Relaxed structures from a DFT study of Ta at the Σ5 (210)[001] symmetric tilt grain boundary in fcc Cu

They can include metastable forms and reference structures, such as a clean host or a free molecule. Learned potentials proposed many of the starting structures, and made any amorphous part.

A periodic cell (Cu179Ta), relaxed in r2SCAN with the first 30 atoms held:
180
Lattice="10.727 0 0 3.5757 7.9954 0 0 0 24.6857" pbc="T T T"
Cu 2.682 3.903 0
Cu 6.257 3.903 0
Cu 9.833 3.903 0
Cu 4.47 7.901 0
Cu 8.045 7.901 0
Cu 11.621 7.901 0
Cu 4.47 2.358 1.133
Cu 8.045 2.358 1.133
Cu 11.621 2.358 1.133
Cu 6.257 6.355 1.133
Cu 9.833 6.355 1.133
Cu 13.409 6.355 1.133
Cu 2.682 0.771 1.672
Cu 6.257 0.771 1.672
Cu 9.833 0.771 1.672
Cu 4.47 4.769 1.672
Cu 8.045 4.769 1.672
Cu 11.621 4.769 1.672
Cu 2.682 0.771 23.013
Cu 6.257 0.771 23.013
Cu 9.833 0.771 23.013
Cu 4.47 4.769 23.013
Cu 8.045 4.769 23.013
Cu 11.621 4.769 23.013
Cu 4.47 2.358 23.553
Cu 8.045 2.358 23.553
Cu 11.621 2.358 23.553
Cu 6.257 6.355 23.553
Cu 9.833 6.355 23.553
Cu 13.409 6.355 23.553
Cu 2.683 3.219 2.562
Cu 6.257 3.219 2.561
Cu 9.833 3.218 2.561
Cu 4.468 7.218 2.559
Cu 8.046 7.22 2.558
Cu 11.62 7.218 2.558
Cu 0.892 1.592 3.404
Cu 4.47 1.593 3.406
Cu 8.045 1.593 3.408
Cu 2.683 5.59 3.404
Cu 6.255 5.59 3.401
Cu 9.833 5.591 3.404
Cu 11.618 4.018 4.15
Cu 2.681 0.021 4.154
Cu 6.259 0.02 4.156
Cu 9.829 0.021 4.156
Cu 4.469 4.018 4.157
Cu 8.045 4.017 4.155
Cu 2.681 2.43 4.969
Cu 6.258 2.427 4.971
Cu 9.83 2.428 4.973
Cu 4.467 6.432 4.965
Cu 8.041 6.429 4.962
Cu 11.625 6.427 4.966
Cu 0.892 0.838 5.782
Cu 4.469 0.836 5.785
Cu 8.044 0.831 5.793
Cu 2.681 4.83 5.78
Cu 6.255 4.835 5.775
Cu 9.83 4.836 5.78
Cu 4.472 3.243 6.559
Cu 8.042 3.244 6.556
Cu 11.618 3.25 6.551
Cu 9.832 7.241 6.553
Cu 13.41 7.245 6.565
Cu 6.253 7.25 6.559
Cu 6.26 1.646 7.386
Cu 2.679 1.659 7.376
Cu 9.827 1.653 7.381
Cu 4.474 5.654 7.364
Cu 8.035 5.654 7.364
Cu 11.62 5.652 7.374
Cu 0.888 0.079 8.184
Cu 4.472 0.068 8.178
Cu 8.042 0.053 8.199
Cu 2.688 4.071 8.177
Cu 6.258 4.057 8.17
Cu 9.821 4.069 8.17
Cu 4.478 2.479 8.945
Cu 8.036 2.478 8.948
Cu 6.25 6.514 8.939
Cu 9.823 6.488 8.936
Cu 13.418 6.489 8.944
Cu 11.615 2.503 8.953
Cu 6.252 0.846 9.814
Cu 2.661 0.901 9.801
Cu 9.853 0.868 9.813
Cu 4.515 4.879 9.751
Cu 7.996 4.887 9.753
Cu 11.618 4.88 9.778
Cu 2.749 3.381 10.639
Cu 9.764 3.375 10.622
Cu 7.996 7.312 10.646
Cu 6.258 3.277 10.653
Cu 4.502 7.325 10.672
Cu 11.627 7.28 10.683
Cu 4.442 1.715 11.248
Cu 8.07 1.701 11.238
Cu 2.75 5.75 11.229
Cu 6.249 5.694 11.249
Cu 9.762 5.767 11.218
Ta 0.891 1.863 11.475
Cu 6.235 0.095 12.349
Cu 8.031 4.057 12.33
Cu 11.601 4.374 12.256
Cu 2.701 0.034 12.406
Cu 9.826 0.022 12.393
Cu 4.499 4.078 12.352
Cu 4.464 1.533 13.516
Cu 8.052 1.513 13.503
Cu 2.672 5.477 13.502
Cu 6.315 5.452 13.516
Cu 9.783 5.504 13.487
Cu 2.519 3.019 13.742
Cu 0.883 1.204 13.76
Cu 9.972 3.028 13.755
Cu 6.271 3.072 14.023
Cu 8.059 7.092 14.044
Cu 11.582 7.065 13.99
Cu 4.496 6.912 14.065
Cu 6.26 0.663 14.93
Cu 4.449 4.571 14.902
Cu 8.086 4.601 14.924
Cu 11.595 4.646 14.905
Cu 2.764 0.635 14.999
Cu 9.736 0.618 14.991
Cu 4.472 2.291 15.785
Cu 8.048 2.295 15.773
Cu 11.613 2.33 15.8
Cu 6.278 6.269 15.773
Cu 9.83 6.282 15.766
Cu 13.39 6.268 15.764
Cu 2.675 3.874 16.493
Cu 6.262 3.877 16.512
Cu 9.833 3.874 16.513
Cu 4.466 7.886 16.487
Cu 8.077 7.87 16.547
Cu 11.587 7.866 16.539
Cu 2.682 1.497 17.344
Cu 6.261 1.498 17.346
Cu 9.828 1.493 17.343
Cu 4.467 5.487 17.307
Cu 8.05 5.479 17.333
Cu 11.616 5.474 17.325
Cu 4.466 3.113 18.141
Cu 8.046 3.105 18.148
Cu 6.255 7.106 18.132
Cu 13.408 7.102 18.128
Cu 11.621 3.109 18.155
Cu 9.834 7.096 18.154
Cu 0.892 0.71 18.916
Cu 4.47 0.719 18.924
Cu 8.046 0.715 18.927
Cu 2.684 4.713 18.908
Cu 6.255 4.715 18.909
Cu 9.832 4.708 18.92
Cu 2.682 2.334 19.733
Cu 6.256 2.337 19.734
Cu 9.834 2.331 19.736
Cu 4.468 6.328 19.714
Cu 8.04 6.33 19.726
Cu 11.625 6.326 19.723
Cu 4.47 3.944 20.536
Cu 8.043 3.945 20.539
Cu 11.623 3.945 20.54
Cu 6.257 7.94 20.535
Cu 9.833 7.941 20.54
Cu 13.409 7.938 20.534
Cu 0.896 1.536 21.291
Cu 4.469 1.537 21.292
Cu 8.045 1.537 21.293
Cu 2.686 5.534 21.285
Cu 6.254 5.535 21.286
Cu 9.833 5.535 21.288
Cu 2.683 3.189 22.129
Cu 6.257 3.19 22.129
Cu 9.833 3.189 22.127
Cu 4.47 7.185 22.123
Cu 8.045 7.185 22.126
Cu 11.621 7.183 22.124

A slab (Cu179Ta), relaxed in r2SCAN with the first 30 atoms held:
180
Lattice="10.727 0 0 3.5757 7.9954 0 0 0 36.25" pbc="T T F"
Cu 2.678 0.809 16.051
Cu 6.254 0.809 16.051
Cu 9.829 0.809 16.051
Cu 4.466 4.806 16.051
Cu 8.042 4.806 16.051
Cu 11.617 4.806 16.051
Cu 4.466 2.399 16.594
Cu 8.042 2.399 16.594
Cu 11.617 2.399 16.594
Cu 6.254 6.396 16.594
Cu 9.829 6.396 16.594
Cu 13.405 6.396 16.594
Cu 2.678 3.949 17.728
Cu 6.254 3.949 17.728
Cu 9.829 3.949 17.728
Cu 4.466 7.947 17.728
Cu 8.042 7.947 17.728
Cu 11.617 7.947 17.728
Cu 4.466 2.401 18.861
Cu 8.042 2.401 18.861
Cu 11.617 2.401 18.861
Cu 6.254 6.399 18.861
Cu 9.829 6.399 18.861
Cu 13.405 6.399 18.861
Cu 2.678 0.811 19.405
Cu 6.254 0.811 19.405
Cu 9.829 0.811 19.405
Cu 4.466 4.809 19.405
Cu 8.042 4.809 19.405
Cu 11.617 4.809 19.405
Cu 0.888 1.621 6.487
Cu 4.463 1.621 6.487
Cu 8.039 1.621 6.489
Cu 2.676 5.618 6.489
Cu 6.251 5.619 6.49
Cu 9.825 5.619 6.49
Cu 2.675 3.203 7.161
Cu 6.25 3.203 7.162
Cu 9.827 3.203 7.162
Cu 4.463 7.201 7.163
Cu 8.038 7.201 7.163
Cu 11.614 7.201 7.162
Cu 2.675 0.787 7.91
Cu 6.25 0.787 7.91
Cu 9.827 0.787 7.911
Cu 4.463 4.785 7.911
Cu 8.038 4.785 7.912
Cu 11.615 4.785 7.912
Cu 4.463 2.421 8.765
Cu 8.039 2.421 8.766
Cu 11.615 2.421 8.766
Cu 6.251 6.419 8.767
Cu 9.827 6.419 8.767
Cu 13.403 6.419 8.766
Cu 0.888 0.017 9.56
Cu 4.463 0.017 9.56
Cu 8.04 0.017 9.558
Cu 2.676 4.014 9.559
Cu 6.251 4.014 9.559
Cu 9.828 4.014 9.559
Cu 2.677 1.605 10.348
Cu 6.252 1.606 10.349
Cu 9.829 1.606 10.349
Cu 4.464 5.604 10.35
Cu 8.04 5.604 10.35
Cu 11.617 5.604 10.35
Cu 4.465 3.205 11.156
Cu 8.041 3.206 11.156
Cu 11.616 3.206 11.157
Cu 6.252 7.203 11.159
Cu 9.829 7.203 11.157
Cu 13.404 7.203 11.157
Cu 0.889 0.811 11.953
Cu 4.464 0.81 11.953
Cu 8.041 0.811 11.95
Cu 2.677 4.808 11.953
Cu 6.252 4.808 11.952
Cu 9.828 4.808 11.951
Cu 2.677 2.416 12.754
Cu 6.253 2.415 12.755
Cu 9.828 2.416 12.756
Cu 4.465 6.414 12.757
Cu 8.04 6.414 12.756
Cu 11.616 6.414 12.758
Cu 2.677 0.017 13.565
Cu 6.253 0.016 13.564
Cu 9.828 0.016 13.564
Cu 4.465 4.014 13.563
Cu 8.04 4.014 13.563
Cu 11.616 4.014 13.564
Cu 0.889 1.601 14.328
Cu 4.465 1.601 14.327
Cu 8.04 1.6 14.326
Cu 2.677 5.598 14.328
Cu 6.253 5.599 14.327
Cu 9.828 5.598 14.327
Cu 2.679 3.24 15.16
Cu 6.254 3.24 15.161
Cu 9.829 3.24 15.162
Cu 4.466 7.238 15.162
Cu 8.042 7.238 15.161
Cu 11.617 7.238 15.164
Cu 2.677 3.245 20.283
Cu 6.254 3.244 20.294
Cu 9.83 3.242 20.293
Cu 4.465 7.241 20.295
Cu 8.042 7.237 20.295
Cu 11.618 7.239 20.294
Cu 0.887 1.601 21.134
Cu 4.468 1.602 21.131
Cu 8.041 1.602 21.131
Cu 2.684 5.598 21.133
Cu 6.249 5.602 21.135
Cu 9.826 5.599 21.131
Cu 2.677 0.019 21.895
Cu 6.255 0.018 21.886
Cu 9.826 0.017 21.889
Cu 4.464 4.014 21.889
Cu 8.04 4.021 21.885
Cu 11.617 4.019 21.887
Cu 2.675 2.422 22.68
Cu 6.255 2.419 22.702
Cu 9.825 2.419 22.698
Cu 4.464 6.416 22.71
Cu 8.038 6.418 22.707
Cu 11.617 6.41 22.694
Cu 0.879 0.811 23.51
Cu 4.47 0.812 23.507
Cu 8.041 0.814 23.511
Cu 2.673 4.804 23.518
Cu 6.251 4.811 23.511
Cu 9.83 4.807 23.509
Cu 4.464 3.215 24.29
Cu 8.043 3.215 24.291
Cu 11.611 3.213 24.289
Cu 6.245 7.214 24.31
Cu 9.849 7.202 24.282
Cu 13.386 7.2 24.288
Cu 2.677 1.622 25.077
Cu 6.258 1.609 25.104
Cu 9.82 1.614 25.108
Cu 4.451 5.6 25.113
Cu 8.046 5.622 25.097
Cu 11.619 5.608 25.119
Cu 4.498 0.003 25.903
Cu 8.037 0.021 25.916
Cu 2.669 3.996 25.933
Cu 6.269 4.009 25.895
Cu 9.818 4.026 25.901
Cu 4.427 7.993 25.91
Cu 8.04 2.44 26.704
Cu 11.584 2.45 26.7
Cu 4.492 2.464 26.707
Cu 6.25 6.381 26.703
Cu 9.833 6.426 26.714
Cu 13.392 6.426 26.719
Cu 9.827 0.844 27.519
Cu 6.242 0.855 27.517
Cu 4.447 4.85 27.511
Cu 8.056 4.843 27.499
Cu 11.612 4.834 27.515
Ta 2.68 0.813 27.586
Cu 11.604 7.216 28.337
Cu 2.675 3.249 28.429
Cu 6.253 3.25 28.358
Cu 9.825 3.22 28.359
Cu 8.1 7.183 28.439
Cu 4.41 7.173 28.456
Cu 8.027 1.663 29.106
Cu 9.867 5.609 29.136
Cu 6.273 5.66 29.11
Cu 0.833 1.635 29.208
Cu 4.523 1.671 29.21
Cu 2.61 5.637 29.15
Cu 6.321 0.05 29.815
Cu 9.738 0.067 29.82
Cu 11.583 4.027 29.834
Cu 4.487 4.122 29.803
Cu 8.045 4.062 29.788
Cu 2.69 0.059 29.941

A slab (Cu179Ta), relaxed in r2SCAN with the first 30 atoms held:
180
Lattice="10.727 0 0 3.5757 7.9954 0 0 0 36.25" pbc="T T F"
Cu 2.678 0.809 16.051
Cu 6.254 0.809 16.051
Cu 9.829 0.809 16.051
Cu 4.466 4.806 16.051
Cu 8.042 4.806 16.051
Cu 11.617 4.806 16.051
Cu 4.466 2.399 16.594
Cu 8.042 2.399 16.594
Cu 11.617 2.399 16.594
Cu 6.254 6.396 16.594
Cu 9.829 6.396 16.594
Cu 13.405 6.396 16.594
Cu 2.678 3.949 17.728
Cu 6.254 3.949 17.728
Cu 9.829 3.949 17.728
Cu 4.466 7.947 17.728
Cu 8.042 7.947 17.728
Cu 11.617 7.947 17.728
Cu 4.466 2.401 18.861
Cu 8.042 2.401 18.861
Cu 11.617 2.401 18.861
Cu 6.254 6.399 18.861
Cu 9.829 6.399 18.861
Cu 13.405 6.399 18.861
Cu 2.678 0.811 19.405
Cu 6.254 0.811 19.405
Cu 9.829 0.811 19.405
Cu 4.466 4.809 19.405
Cu 8.042 4.809 19.405
Cu 11.617 4.809 19.405
Cu 0.888 1.623 6.489
Cu 4.463 1.623 6.49
Cu 8.039 1.623 6.489
Cu 2.675 5.62 6.49
Cu 6.252 5.62 6.49
Cu 9.827 5.62 6.489
Cu 2.675 3.204 7.163
Cu 6.251 3.204 7.162
Cu 9.827 3.204 7.163
Cu 4.463 7.202 7.163
Cu 8.039 7.202 7.163
Cu 11.615 7.202 7.163
Cu 2.675 0.789 7.912
Cu 6.251 0.788 7.911
Cu 9.827 0.789 7.911
Cu 4.464 4.786 7.912
Cu 8.039 4.786 7.912
Cu 11.614 4.786 7.912
Cu 4.464 2.423 8.767
Cu 8.039 2.422 8.766
Cu 11.615 2.423 8.766
Cu 6.252 6.42 8.767
Cu 9.827 6.42 8.766
Cu 13.403 6.421 8.767
Cu 0.888 0.018 9.56
Cu 4.464 0.018 9.559
Cu 8.04 0.018 9.559
Cu 2.676 4.016 9.56
Cu 6.252 4.016 9.559
Cu 9.828 4.016 9.56
Cu 6.253 1.607 10.35
Cu 9.828 1.607 10.349
Cu 8.041 5.605 10.35
Cu 2.677 1.607 10.35
Cu 4.465 5.605 10.35
Cu 11.616 5.605 10.35
Cu 4.465 3.207 11.158
Cu 8.041 3.207 11.156
Cu 11.617 3.207 11.157
Cu 6.253 7.205 11.157
Cu 9.829 7.205 11.157
Cu 13.404 7.205 11.158
Cu 0.889 0.812 11.952
Cu 4.465 0.812 11.952
Cu 8.041 0.813 11.952
Cu 2.677 4.81 11.952
Cu 6.253 4.81 11.951
Cu 9.829 4.81 11.953
Cu 2.677 2.418 12.757
Cu 6.253 2.418 12.756
Cu 9.828 2.418 12.755
Cu 4.465 6.416 12.757
Cu 8.041 6.415 12.756
Cu 11.616 6.416 12.757
Cu 2.677 0.018 13.564
Cu 6.252 0.018 13.563
Cu 9.828 0.018 13.564
Cu 4.465 4.016 13.564
Cu 8.041 4.016 13.563
Cu 11.616 4.016 13.563
Cu 0.889 1.602 14.326
Cu 4.465 1.602 14.326
Cu 8.041 1.602 14.327
Cu 2.677 5.6 14.327
Cu 6.254 5.6 14.326
Cu 9.828 5.6 14.327
Cu 2.678 3.242 15.163
Cu 6.254 3.242 15.162
Cu 9.829 3.241 15.161
Cu 4.466 7.239 15.163
Cu 8.042 7.239 15.162
Cu 11.617 7.239 15.164
Cu 2.677 3.242 20.292
Cu 6.255 3.241 20.293
Cu 9.829 3.24 20.291
Cu 4.464 7.237 20.292
Cu 8.042 7.239 20.294
Cu 11.618 7.237 20.292
Cu 0.888 1.599 21.134
Cu 4.467 1.603 21.131
Cu 8.041 1.601 21.133
Cu 2.676 5.599 21.133
Cu 6.257 5.598 21.133
Cu 9.826 5.598 21.13
Cu 2.675 0.016 21.881
Cu 6.259 0.015 21.886
Cu 9.825 0.016 21.89
Cu 4.465 4.016 21.885
Cu 8.042 4.015 21.89
Cu 11.614 4.015 21.884
Cu 2.674 2.418 22.697
Cu 6.254 2.417 22.703
Cu 9.827 2.418 22.703
Cu 4.462 6.416 22.699
Cu 8.045 6.416 22.705
Cu 11.612 6.411 22.702
Cu 0.885 0.809 23.51
Cu 4.466 0.808 23.492
Cu 8.04 0.811 23.513
Cu 2.673 4.81 23.508
Cu 6.253 4.809 23.506
Cu 9.829 4.805 23.51
Cu 4.463 3.217 24.289
Cu 8.038 3.213 24.299
Cu 11.615 3.213 24.294
Cu 6.255 7.205 24.284
Cu 9.828 7.204 24.299
Cu 13.397 7.21 24.299
Cu 2.691 1.606 25.083
Cu 6.239 1.607 25.095
Cu 9.822 1.616 25.102
Cu 4.465 5.614 25.098
Cu 8.046 5.605 25.105
Cu 11.605 5.609 25.109
Cu 0.902 0.017 25.9
Cu 4.47 0.01 25.893
Cu 8.016 0.001 25.917
Cu 2.674 4.01 25.896
Cu 6.247 4.016 25.905
Cu 9.833 4 25.942
Cu 4.46 2.437 26.688
Cu 8.012 2.409 26.701
Cu 11.642 2.413 26.701
Cu 6.253 6.436 26.677
Cu 9.825 6.413 26.727
Cu 13.403 6.418 26.68
Cu 9.823 0.773 27.442
Cu 2.701 0.829 27.494
Cu 6.223 0.825 27.505
Cu 8.027 4.834 27.511
Cu 4.459 4.873 27.486
Cu 11.63 4.865 27.528
Cu 6.215 3.236 28.334
Cu 2.701 3.262 28.326
Cu 8.041 7.2 28.321
Cu 11.59 7.232 28.41
Cu 4.485 7.263 28.375
Ta 9.831 3.126 28.504
Cu 4.442 1.655 29.1
Cu 2.707 5.735 29.09
Cu 6.229 5.657 29.067
Cu 1.085 1.644 29.189
Cu 7.869 1.617 29.175
Cu 9.813 5.628 29.186
Cu 6.138 0.027 29.847
Cu 9.842 0.301 29.761
Cu 4.452 4.09 29.779
Cu 6.354 7.989 29.835
Cu 7.921 4.061 29.887
Cu 11.738 4.1 29.886

A slab (Cu179Ta, net moment 1.2 μB), relaxed in r2SCAN with the first 30 atoms held:
180
Lattice="10.727 0 0 3.5757 7.9954 0 0 0 36.25" pbc="T T F"
Cu 2.678 0.809 16.051
Cu 6.254 0.809 16.051
Cu 9.829 0.809 16.051
Cu 4.466 4.806 16.051
Cu 8.042 4.806 16.051
Cu 11.617 4.806 16.051
Cu 4.466 2.399 16.594
Cu 8.042 2.399 16.594
Cu 11.617 2.399 16.594
Cu 6.254 6.396 16.594
Cu 9.829 6.396 16.594
Cu 13.405 6.396 16.594
Cu 2.678 3.949 17.728
Cu 6.254 3.949 17.728
Cu 9.829 3.949 17.728
Cu 4.466 7.947 17.728
Cu 8.042 7.947 17.728
Cu 11.617 7.947 17.728
Cu 4.466 2.401 18.861
Cu 8.042 2.401 18.861
Cu 11.617 2.401 18.861
Cu 6.254 6.399 18.861
Cu 9.829 6.399 18.861
Cu 13.405 6.399 18.861
Cu 2.678 0.811 19.405
Cu 6.254 0.811 19.405
Cu 9.829 0.811 19.405
Cu 4.466 4.809 19.405
Cu 8.042 4.809 19.405
Cu 11.617 4.809 19.405
Cu 0.888 1.622 6.488
Cu 4.463 1.622 6.488
Cu 8.039 1.622 6.489
Cu 2.676 5.619 6.489
Cu 6.251 5.62 6.488
Cu 9.826 5.619 6.489
Cu 2.676 3.203 7.162
Cu 6.251 3.203 7.162
Cu 9.827 3.203 7.162
Cu 4.464 7.201 7.162
Cu 8.039 7.201 7.162
Cu 11.614 7.201 7.163
Cu 2.676 0.787 7.91
Cu 6.251 0.788 7.911
Cu 9.827 0.788 7.91
Cu 4.463 4.785 7.911
Cu 8.039 4.785 7.911
Cu 11.615 4.786 7.911
Cu 4.463 2.421 8.766
Cu 8.039 2.421 8.766
Cu 11.615 2.421 8.765
Cu 6.251 6.419 8.766
Cu 9.827 6.419 8.766
Cu 13.403 6.42 8.766
Cu 0.889 0.017 9.559
Cu 4.464 0.017 9.559
Cu 8.04 0.017 9.559
Cu 2.676 4.015 9.559
Cu 6.252 4.015 9.559
Cu 9.828 4.015 9.559
Cu 2.677 1.606 10.348
Cu 6.252 1.606 10.349
Cu 9.829 1.606 10.349
Cu 4.465 5.604 10.349
Cu 8.04 5.604 10.349
Cu 11.616 5.604 10.35
Cu 4.465 3.206 11.157
Cu 8.041 3.206 11.156
Cu 11.617 3.206 11.156
Cu 6.253 7.204 11.158
Cu 9.829 7.204 11.157
Cu 13.405 7.204 11.157
Cu 0.89 0.811 11.951
Cu 4.465 0.811 11.952
Cu 8.041 0.811 11.952
Cu 2.677 4.809 11.952
Cu 6.253 4.809 11.952
Cu 9.829 4.809 11.951
Cu 2.677 2.417 12.755
Cu 6.253 2.417 12.756
Cu 9.829 2.417 12.755
Cu 4.465 6.414 12.756
Cu 8.04 6.415 12.756
Cu 11.616 6.415 12.757
Cu 2.677 0.017 13.565
Cu 6.253 0.018 13.564
Cu 9.829 0.017 13.564
Cu 4.465 4.015 13.564
Cu 8.041 4.015 13.563
Cu 11.616 4.015 13.563
Cu 0.89 1.602 14.327
Cu 4.465 1.602 14.327
Cu 8.041 1.602 14.327
Cu 2.677 5.599 14.327
Cu 6.253 5.599 14.327
Cu 9.829 5.599 14.326
Cu 2.678 3.241 15.161
Cu 6.254 3.241 15.162
Cu 9.83 3.241 15.161
Cu 4.466 7.238 15.162
Cu 8.042 7.239 15.162
Cu 11.617 7.239 15.163
Cu 2.679 3.242 20.288
Cu 6.253 3.241 20.29
Cu 9.829 3.242 20.291
Cu 4.466 7.237 20.292
Cu 8.041 7.238 20.293
Cu 11.618 7.238 20.294
Cu 0.891 1.6 21.133
Cu 4.466 1.601 21.134
Cu 8.041 1.602 21.131
Cu 2.677 5.598 21.134
Cu 6.252 5.599 21.133
Cu 9.832 5.6 21.133
Cu 2.677 0.016 21.888
Cu 6.253 0.017 21.885
Cu 9.83 0.016 21.884
Cu 4.465 4.015 21.886
Cu 8.04 4.016 21.884
Cu 11.618 4.014 21.885
Cu 2.677 2.417 22.693
Cu 6.252 2.419 22.7
Cu 9.829 2.417 22.698
Cu 4.463 6.413 22.703
Cu 8.04 6.413 22.7
Cu 11.618 6.413 22.705
Cu 0.886 0.807 23.51
Cu 4.466 0.806 23.508
Cu 8.041 0.809 23.503
Cu 2.681 4.799 23.51
Cu 6.248 4.809 23.51
Cu 9.828 4.804 23.503
Cu 4.463 3.207 24.296
Cu 8.039 3.214 24.287
Cu 11.618 3.207 24.293
Cu 6.25 7.205 24.298
Cu 9.83 7.205 24.29
Cu 13.403 7.202 24.293
Cu 2.676 1.608 25.087
Cu 6.257 1.61 25.097
Cu 9.822 1.611 25.095
Cu 4.46 5.6 25.11
Cu 8.041 5.61 25.1
Cu 11.619 5.592 25.098
Cu 0.874 0.005 25.905
Cu 4.474 0.009 25.905
Cu 8.044 0.001 25.895
Cu 2.673 3.986 25.926
Cu 6.252 4.009 25.905
Cu 9.83 4.003 25.9
Cu 4.473 2.417 26.701
Cu 8.041 2.423 26.689
Cu 11.604 2.414 26.697
Cu 6.243 6.422 26.699
Cu 9.851 6.411 26.682
Cu 13.386 6.398 26.692
Cu 2.672 0.826 27.469
Cu 6.281 0.815 27.481
Cu 9.8 0.814 27.482
Cu 4.451 4.809 27.497
Cu 11.62 4.808 27.504
Cu 8.045 4.85 27.477
Cu 6.29 3.215 28.315
Cu 9.786 3.219 28.323
Cu 4.44 7.177 28.341
Cu 8.059 7.201 28.339
Cu 2.679 3.138 28.418
Cu 11.619 7.185 28.362
Cu 0.798 1.629 29.099
Cu 4.546 1.643 29.108
Cu 8.046 1.617 29.105
Cu 2.667 5.578 29.099
Cu 6.255 5.639 29.116
Cu 9.834 5.617 29.093
Cu 6.248 0.035 29.789
Cu 9.837 0.012 29.791
Cu 4.518 4.029 29.781
Cu 11.578 4.005 29.781
Cu 8.025 4.061 29.777
Ta 2.67 0.127 29.878
